Relaxed structures from a DFT study of the etch step (*Ge)(*GeH)(*Si)SiH + H2O(g) → (*Ge)(*GeH)(*Si)Si(OH) + H2(g) (H2O replacing H) on Si0.5Ge0.5(100)-(2×1), with one H on each dimer atom

They can include metastable forms and reference structures, such as a clean host or a free molecule. Learned potentials proposed many of the starting structures, and made any amorphous part.

A slab (Ge28H26OSi28), relaxed in r2SCAN+rVV10 with the first 32 atoms held:
83
Lattice="11.0667 0 0 0 11.0667 0 0 0 27.5" pbc="T T F"
H 3.598 0.842 6.015
H 9.121 0.841 6.005
H 4.704 1.916 6.021
H 10.257 1.954 6.036
H 0.807 3.582 6.037
H 6.372 3.599 6.017
H 1.93 4.685 6.029
H 7.483 4.721 6.046
H 9.133 6.326 6.044
H 3.584 6.371 6
H 4.724 7.489 6.036
H 10.237 7.505 6.044
H 0.831 9.102 6.049
H 6.342 9.119 6.042
H 1.928 10.234 6.017
H 7.467 10.225 6.018
Ge 2.767 0 6.959
Ge 8.3 0 6.959
Si 0 2.767 6.959
Ge 5.533 2.767 6.959
Ge 2.767 5.533 6.959
Si 8.3 5.533 6.959
Si 0 8.3 6.959
Si 5.533 8.3 6.959
Si 1.383 1.383 8.343
Ge 6.917 1.383 8.343
Si 4.15 4.15 8.343
Ge 9.683 4.15 8.343
Si 1.383 6.917 8.343
Si 6.917 6.917 8.343
Ge 4.15 9.683 8.343
Ge 9.683 9.683 8.343
Si 2.724 2.808 9.674
Si 0.048 5.513 9.703
Ge 5.534 5.534 9.721
Ge 2.755 8.277 9.741
Si 8.26 8.302 9.688
Si 5.549 11.046 9.714
Ge 11.064 0.046 9.759
Ge 8.331 2.742 9.787
Ge 4.117 1.384 10.983
Ge 9.66 6.897 10.988
Si 1.367 4.128 11.133
Si 6.937 4.168 11.062
Si 1.396 9.701 11.054
Si 9.714 1.399 11.227
Ge 4.17 6.925 11.222
Ge 6.903 9.661 11.169
Ge 5.536 2.777 12.358
Si 8.271 5.553 12.369
Ge 11.052 8.324 12.357
Si 2.769 11.057 12.354
Si 0.032 2.767 12.576
Ge 2.736 5.493 12.607
Ge 8.342 11.052 12.63
Si 5.544 8.302 12.654
Si 1.454 1.29 13.815
Ge 9.631 4.239 13.849
Si 4.083 9.774 13.839
Ge 6.836 1.44 13.92
Ge 4.233 4.082 13.941
Si 6.989 6.844 13.878
Ge 1.285 6.98 13.916
Si 9.78 9.6 13.909
Si 4.985 0.479 15.088
Ge 3.248 2.194 15.136
Si 6.068 5.068 15.127
Si 10.528 6.05 15.131
Ge 8.807 7.781 15.136
Ge 2.247 8.885 15.103
Si 0.497 10.601 15.065
Ge 7.78 3.318 15.16
H 5.337 0.087 16.492
H 5.714 5.431 16.527
H 10.879 5.651 16.526
O 5.601 8.222 16.534
H 0.162 11.002 16.463
H 2.834 2.523 16.579
H 8.185 2.963 16.6
H 8.421 8.16 16.57
H 2.626 8.547 16.563
H 4.674 8.035 16.716
H 5.672 9.174 16.67

A slab (Ge28H26OSi28), relaxed in r2SCAN+rVV10 with the first 32 atoms held:
83
Lattice="11.0667 0 0 0 11.0667 0 0 0 27.5" pbc="T T F"
H 3.598 0.842 6.015
H 9.121 0.841 6.005
H 4.704 1.916 6.021
H 10.257 1.954 6.036
H 0.807 3.582 6.037
H 6.372 3.599 6.017
H 1.93 4.685 6.029
H 7.483 4.721 6.046
H 9.133 6.326 6.044
H 3.584 6.371 6
H 4.724 7.489 6.036
H 10.237 7.505 6.044
H 0.831 9.102 6.049
H 6.342 9.119 6.042
H 1.928 10.234 6.017
H 7.467 10.225 6.018
Ge 2.767 0 6.959
Ge 8.3 0 6.959
Si 0 2.767 6.959
Ge 5.533 2.767 6.959
Ge 2.767 5.533 6.959
Si 8.3 5.533 6.959
Si 0 8.3 6.959
Si 5.533 8.3 6.959
Si 1.383 1.383 8.343
Ge 6.917 1.383 8.343
Si 4.15 4.15 8.343
Ge 9.683 4.15 8.343
Si 1.383 6.917 8.343
Si 6.917 6.917 8.343
Ge 4.15 9.683 8.343
Ge 9.683 9.683 8.343
Si 2.726 2.806 9.675
Si 0.052 5.512 9.703
Ge 5.534 5.532 9.721
Ge 2.755 8.277 9.741
Si 8.258 8.304 9.688
Si 5.55 11.048 9.715
Ge 11.063 0.047 9.759
Ge 8.331 2.741 9.786
Ge 4.121 1.386 10.989
Ge 9.664 6.899 10.984
Si 1.37 4.127 11.135
Si 6.934 4.163 11.061
Si 1.395 9.701 11.051
Si 9.712 1.399 11.228
Ge 4.164 6.918 11.221
Ge 6.906 9.668 11.171
Ge 5.538 2.777 12.374
Si 8.281 5.544 12.356
Ge 11.052 8.325 12.358
Si 2.767 11.054 12.35
Si 0.033 2.767 12.575
Ge 2.733 5.49 12.618
Si 5.54 8.302 12.639
Ge 8.338 11.062 12.64
Si 1.45 1.283 13.81
Ge 9.628 4.235 13.848
Si 6.986 6.831 13.845
Si 4.08 9.77 13.83
Ge 6.835 1.446 13.947
Ge 1.285 6.986 13.922
Si 9.779 9.605 13.909
Ge 4.235 4.084 13.96
Si 4.988 0.455 15.099
Ge 3.25 2.174 15.125
Si 6.073 5.08 15.138
Si 10.523 6.049 15.127
Ge 8.797 7.78 15.116
Ge 2.264 8.875 15.118
Si 0.508 10.589 15.066
Ge 7.784 3.332 15.178
H 5.321 0.025 16.493
H 5.727 5.527 16.516
H 10.864 5.653 16.526
H 8.376 8.154 16.546
H 0.167 11.005 16.46
H 2.798 2.495 16.566
H 8.239 2.986 16.602
H 2.663 8.537 16.564
O 5.584 2.826 17.621
H 5.887 1.921 17.745
H 4.631 2.775 17.748

A slab (Ge28H26OSi28), relaxed in r2SCAN+rVV10 with the first 32 atoms held:
83
Lattice="11.0667 0 0 0 11.0667 0 0 0 27.5" pbc="T T F"
H 3.598 0.842 6.015
H 9.121 0.841 6.005
H 4.704 1.916 6.021
H 10.257 1.954 6.036
H 0.807 3.582 6.037
H 6.372 3.599 6.017
H 1.93 4.685 6.029
H 7.483 4.721 6.046
H 9.133 6.326 6.044
H 3.584 6.371 6
H 4.724 7.489 6.036
H 10.237 7.505 6.044
H 0.831 9.102 6.049
H 6.342 9.119 6.042
H 1.928 10.234 6.017
H 7.467 10.225 6.018
Ge 2.767 0 6.959
Ge 8.3 0 6.959
Si 0 2.767 6.959
Ge 5.533 2.767 6.959
Ge 2.767 5.533 6.959
Si 8.3 5.533 6.959
Si 0 8.3 6.959
Si 5.533 8.3 6.959
Si 1.383 1.383 8.343
Ge 6.917 1.383 8.343
Si 4.15 4.15 8.343
Ge 9.683 4.15 8.343
Si 1.383 6.917 8.343
Si 6.917 6.917 8.343
Ge 4.15 9.683 8.343
Ge 9.683 9.683 8.343
Si 2.723 2.807 9.674
Si 0.048 5.513 9.703
Ge 5.535 5.534 9.722
Ge 2.755 8.278 9.741
Si 8.258 8.301 9.688
Si 5.55 11.045 9.714
Ge 11.064 0.047 9.76
Ge 8.333 2.743 9.787
Ge 4.116 1.381 10.98
Ge 9.663 6.898 10.989
Si 1.365 4.128 11.135
Si 6.937 4.166 11.063
Si 1.395 9.702 11.053
Si 9.715 1.401 11.23
Ge 4.165 6.92 11.222
Ge 6.906 9.663 11.169
Ge 5.533 2.773 12.355
Si 8.281 5.545 12.37
Ge 11.053 8.326 12.357
Si 2.768 11.056 12.353
Si 0.035 2.767 12.586
Ge 2.725 5.495 12.609
Si 5.541 8.303 12.647
Ge 8.343 11.055 12.629
Si 1.458 1.285 13.82
Si 4.078 9.773 13.836
Ge 6.822 1.428 13.918
Ge 4.221 4.073 13.933
Ge 9.639 4.246 13.87
Si 6.997 6.844 13.862
Ge 1.278 6.983 13.921
Si 9.78 9.604 13.906
Si 4.992 0.455 15.106
Ge 3.258 2.178 15.14
Ge 7.767 3.312 15.144
Si 6.057 5.068 15.104
Ge 8.808 7.791 15.141
Ge 2.261 8.872 15.117
Si 0.507 10.589 15.066
Si 10.53 6.06 15.159
H 5.349 0.045 16.496
H 5.678 5.461 16.497
H 10.924 5.662 16.538
H 0.163 11.001 16.459
H 2.835 2.525 16.576
H 8.154 2.931 16.589
H 8.379 8.211 16.551
H 2.66 8.532 16.563
H 8.382 4.685 17.806
O 8.388 5.646 17.752
H 7.47 5.897 17.892

A slab (Ge28H26OSi28), relaxed in r2SCAN+rVV10 with the first 32 atoms held:
83
Lattice="11.0667 0 0 0 11.0667 0 0 0 27.5" pbc="T T F"
H 3.598 0.842 6.015
H 9.121 0.841 6.005
H 4.704 1.916 6.021
H 10.257 1.954 6.036
H 0.807 3.582 6.037
H 6.372 3.599 6.017
H 1.93 4.685 6.029
H 7.483 4.721 6.046
H 9.133 6.326 6.044
H 3.584 6.371 6
H 4.724 7.489 6.036
H 10.237 7.505 6.044
H 0.831 9.102 6.049
H 6.342 9.119 6.042
H 1.928 10.234 6.017
H 7.467 10.225 6.018
Ge 2.767 0 6.959
Ge 8.3 0 6.959
Si 0 2.767 6.959
Ge 5.533 2.767 6.959
Ge 2.767 5.533 6.959
Si 8.3 5.533 6.959
Si 0 8.3 6.959
Si 5.533 8.3 6.959
Si 1.383 1.383 8.343
Ge 6.917 1.383 8.343
Si 4.15 4.15 8.343
Ge 9.683 4.15 8.343
Si 1.383 6.917 8.343
Si 6.917 6.917 8.343
Ge 4.15 9.683 8.343
Ge 9.683 9.683 8.343
Si 2.723 2.807 9.675
Si 0.049 5.512 9.703
Ge 5.536 5.533 9.721
Ge 2.756 8.278 9.74
Si 8.258 8.301 9.688
Si 5.549 11.046 9.714
Ge 11.064 0.048 9.759
Ge 8.333 2.743 9.787
Ge 4.116 1.383 10.982
Ge 9.662 6.897 10.989
Si 1.364 4.126 11.136
Si 6.936 4.165 11.063
Si 1.397 9.704 11.05
Si 9.715 1.402 11.23
Ge 4.165 6.919 11.22
Ge 6.906 9.664 11.169
Ge 5.535 2.772 12.358
Si 8.282 5.54 12.37
Ge 11.055 8.326 12.351
Si 2.768 11.057 12.355
Si 0.033 2.767 12.589
Ge 2.728 5.493 12.608
Si 5.539 8.304 12.645
Ge 8.338 11.062 12.629
Si 1.458 1.287 13.824
Si 4.08 9.775 13.837
Ge 6.829 1.441 13.926
Ge 4.224 4.074 13.936
Ge 9.63 4.237 13.876
Si 6.989 6.837 13.857
Ge 1.282 6.985 13.914
Si 9.785 9.614 13.897
Si 4.997 0.457 15.104
Ge 3.261 2.178 15.141
Si 6.062 5.062 15.111
Si 10.536 6.054 15.145
Ge 8.814 7.791 15.108
Ge 2.263 8.87 15.115
Si 0.51 10.587 15.068
Ge 7.774 3.312 15.176
H 5.349 0.045 16.495
H 5.671 5.469 16.497
H 10.918 5.685 16.536
H 8.395 8.207 16.534
H 0.157 10.984 16.464
H 2.838 2.522 16.578
H 8.159 2.937 16.612
H 2.656 8.526 16.562
O 8.368 5.537 17.768
H 8.543 6.483 17.802
H 7.419 5.468 17.913

A slab (Ge28H24OSi28), relaxed in r2SCAN+rVV10 with the first 32 atoms held:
81
Lattice="11.0667 0 0 0 11.0667 0 0 0 27.5" pbc="T T F"
H 3.598 0.842 6.015
H 9.121 0.841 6.005
H 4.704 1.916 6.021
H 10.257 1.954 6.036
H 0.807 3.582 6.037
H 6.372 3.599 6.017
H 1.93 4.685 6.029
H 7.483 4.721 6.046
H 9.133 6.326 6.044
H 3.584 6.371 6
H 4.724 7.489 6.036
H 10.237 7.505 6.044
H 0.831 9.102 6.049
H 6.342 9.119 6.042
H 1.928 10.234 6.017
H 7.467 10.225 6.018
Ge 2.767 0 6.959
Ge 8.3 0 6.959
Si 0 2.767 6.959
Ge 5.533 2.767 6.959
Ge 2.767 5.533 6.959
Si 8.3 5.533 6.959
Si 0 8.3 6.959
Si 5.533 8.3 6.959
Si 1.383 1.383 8.343
Ge 6.917 1.383 8.343
Si 4.15 4.15 8.343
Ge 9.683 4.15 8.343
Si 1.383 6.917 8.343
Si 6.917 6.917 8.343
Ge 4.15 9.683 8.343
Ge 9.683 9.683 8.343
Si 2.725 2.807 9.675
Si 0.049 5.512 9.703
Ge 5.534 5.533 9.721
Ge 2.754 8.278 9.741
Si 8.258 8.303 9.687
Si 5.548 11.05 9.715
Ge 11.064 0.046 9.76
Ge 8.334 2.739 9.787
Ge 4.12 1.39 10.989
Ge 9.662 6.898 10.987
Si 1.367 4.126 11.134
Si 6.934 4.162 11.059
Si 1.396 9.701 11.054
Si 9.716 1.397 11.231
Ge 4.162 6.918 11.221
Ge 6.907 9.669 11.166
Ge 5.54 2.78 12.372
Si 8.279 5.538 12.36
Ge 11.052 8.323 12.359
Si 2.769 11.057 12.354
Si 0.038 2.763 12.582
Ge 2.732 5.486 12.613
Si 5.54 8.307 12.634
Ge 8.342 11.055 12.636
Si 1.462 1.285 13.823
Si 6.985 6.838 13.843
Si 4.084 9.775 13.831
Ge 6.833 1.434 13.935
Ge 9.631 4.232 13.856
Ge 1.283 6.98 13.92
Si 9.782 9.604 13.911
Ge 4.231 4.083 13.959
Si 4.996 0.453 15.11
Ge 3.262 2.175 15.146
Si 6.078 5.074 15.14
Si 10.521 6.049 15.133
Ge 8.797 7.781 15.119
Ge 2.266 8.871 15.112
Si 0.512 10.588 15.069
Ge 7.779 3.314 15.165
H 5.345 0.028 16.498
H 10.863 5.656 16.532
H 8.377 8.157 16.548
H 0.172 10.994 16.465
H 2.835 2.512 16.583
H 8.192 2.979 16.607
H 2.671 8.529 16.558
O 5.782 5.468 16.722
H 5.215 6.226 16.888

A slab (Ge28H24OSi28), relaxed in r2SCAN+rVV10 with the first 32 atoms held:
81
Lattice="11.0667 0 0 0 11.0667 0 0 0 27.5" pbc="T T F"
H 3.598 0.842 6.015
H 9.121 0.841 6.006
H 4.704 1.916 6.021
H 10.257 1.954 6.036
H 0.807 3.582 6.037
H 6.372 3.599 6.017
H 1.93 4.685 6.029
H 7.483 4.721 6.046
H 9.133 6.326 6.044
H 3.584 6.371 6
H 4.724 7.488 6.036
H 10.237 7.505 6.044
H 0.831 9.102 6.049
H 6.342 9.119 6.042
H 1.928 10.234 6.017
H 7.467 10.225 6.018
Ge 2.767 0 6.959
Ge 8.3 0 6.959
Si 0 2.767 6.959
Ge 5.533 2.767 6.959
Ge 2.767 5.533 6.959
Si 8.3 5.533 6.959
Si 0 8.3 6.959
Si 5.533 8.3 6.959
Si 1.383 1.383 8.343
Ge 6.917 1.383 8.343
Si 4.15 4.15 8.343
Ge 9.683 4.15 8.343
Si 1.383 6.917 8.343
Si 6.917 6.917 8.343
Ge 4.15 9.683 8.343
Ge 9.683 9.683 8.343
Si 2.725 2.807 9.674
Si 0.048 5.513 9.702
Ge 5.534 5.534 9.721
Ge 2.754 8.277 9.742
Si 8.257 8.303 9.688
Si 5.549 11.049 9.715
Ge 11.065 0.045 9.76
Ge 8.334 2.739 9.787
Ge 4.12 1.389 10.988
Ge 9.662 6.899 10.987
Si 1.365 4.127 11.132
Si 6.936 4.163 11.058
Si 1.396 9.702 11.055
Si 9.716 1.396 11.231
Ge 4.162 6.918 11.222
Ge 6.905 9.668 11.167
Ge 5.543 2.777 12.369
Si 8.28 5.539 12.36
Ge 11.054 8.323 12.36
Si 2.771 11.056 12.355
Si 0.038 2.763 12.58
Ge 2.727 5.488 12.611
Si 5.538 8.308 12.638
Ge 8.342 11.054 12.636
Si 1.459 1.284 13.82
Si 6.992 6.846 13.842
Si 4.082 9.774 13.837
Ge 6.835 1.434 13.934
Ge 4.229 4.084 13.948
Ge 9.634 4.233 13.855
Ge 1.287 6.984 13.923
Si 9.783 9.604 13.911
Si 4.998 0.454 15.108
Ge 3.263 2.176 15.136
Si 6.063 5.098 15.121
Si 10.525 6.049 15.133
Ge 8.802 7.782 15.125
Ge 2.267 8.872 15.122
Si 0.512 10.587 15.07
Ge 7.772 3.325 15.156
H 5.344 0.045 16.501
H 10.868 5.653 16.53
H 0.168 11 16.463
H 2.838 2.516 16.576
H 8.18 2.985 16.602
O 5.713 5.673 16.635
H 8.378 8.156 16.552
H 2.665 8.531 16.567
H 5.323 5.058 17.262

A slab (Ge28H24OSi28), relaxed in r2SCAN+rVV10 with the first 32 atoms held:
81
Lattice="11.0667 0 0 0 11.0667 0 0 0 27.5" pbc="T T F"
H 3.598 0.842 6.015
H 9.121 0.841 6.005
H 4.704 1.916 6.021
H 10.257 1.954 6.036
H 0.807 3.582 6.037
H 6.372 3.599 6.017
H 1.93 4.685 6.029
H 7.483 4.721 6.046
H 9.133 6.326 6.044
H 3.584 6.371 6
H 4.724 7.489 6.036
H 10.237 7.505 6.044
H 0.831 9.102 6.049
H 6.342 9.119 6.042
H 1.928 10.234 6.017
H 7.467 10.225 6.018
Ge 2.767 0 6.959
Ge 8.3 0 6.959
Si 0 2.767 6.959
Ge 5.533 2.767 6.959
Ge 2.767 5.533 6.959
Si 8.3 5.533 6.959
Si 0 8.3 6.959
Si 5.533 8.3 6.959
Si 1.383 1.383 8.343
Ge 6.917 1.383 8.343
Si 4.15 4.15 8.343
Ge 9.683 4.15 8.343
Si 1.383 6.917 8.343
Si 6.917 6.917 8.343
Ge 4.15 9.683 8.343
Ge 9.683 9.683 8.343
Si 2.725 2.807 9.675
Si 0.049 5.512 9.702
Ge 5.533 5.534 9.721
Ge 2.754 8.277 9.742
Si 8.258 8.303 9.688
Si 5.548 11.051 9.714
Ge 11.065 0.045 9.76
Ge 8.334 2.738 9.786
Ge 4.12 1.389 10.99
Ge 9.663 6.899 10.986
Si 1.366 4.127 11.133
Si 6.934 4.161 11.057
Si 1.396 9.701 11.056
Si 9.716 1.396 11.231
Ge 4.162 6.919 11.221
Ge 6.906 9.67 11.166
Ge 5.541 2.779 12.372
Si 8.283 5.535 12.356
Ge 11.053 8.322 12.362
Si 2.77 11.056 12.355
Si 0.04 2.761 12.58
Ge 2.729 5.488 12.613
Si 5.538 8.31 12.635
Ge 8.339 11.057 12.637
Si 1.46 1.284 13.822
Si 6.987 6.837 13.831
Si 4.083 9.775 13.837
Ge 6.834 1.437 13.939
Ge 9.633 4.228 13.853
Ge 1.288 6.984 13.925
Si 9.783 9.607 13.911
Ge 4.221 4.077 13.954
Si 4.996 0.456 15.111
Ge 3.258 2.175 15.148
Si 6.047 5.09 15.121
Si 10.527 6.043 15.13
Ge 8.801 7.774 15.11
Ge 2.268 8.872 15.123
Si 0.512 10.587 15.072
Ge 7.771 3.331 15.16
H 5.344 0.039 16.502
H 10.86 5.654 16.531
H 8.371 8.138 16.544
H 0.167 10.999 16.465
H 2.828 2.514 16.583
H 8.185 2.99 16.603
O 5.561 5.539 16.64
H 2.667 8.531 16.568
H 6.156 6.107 17.138
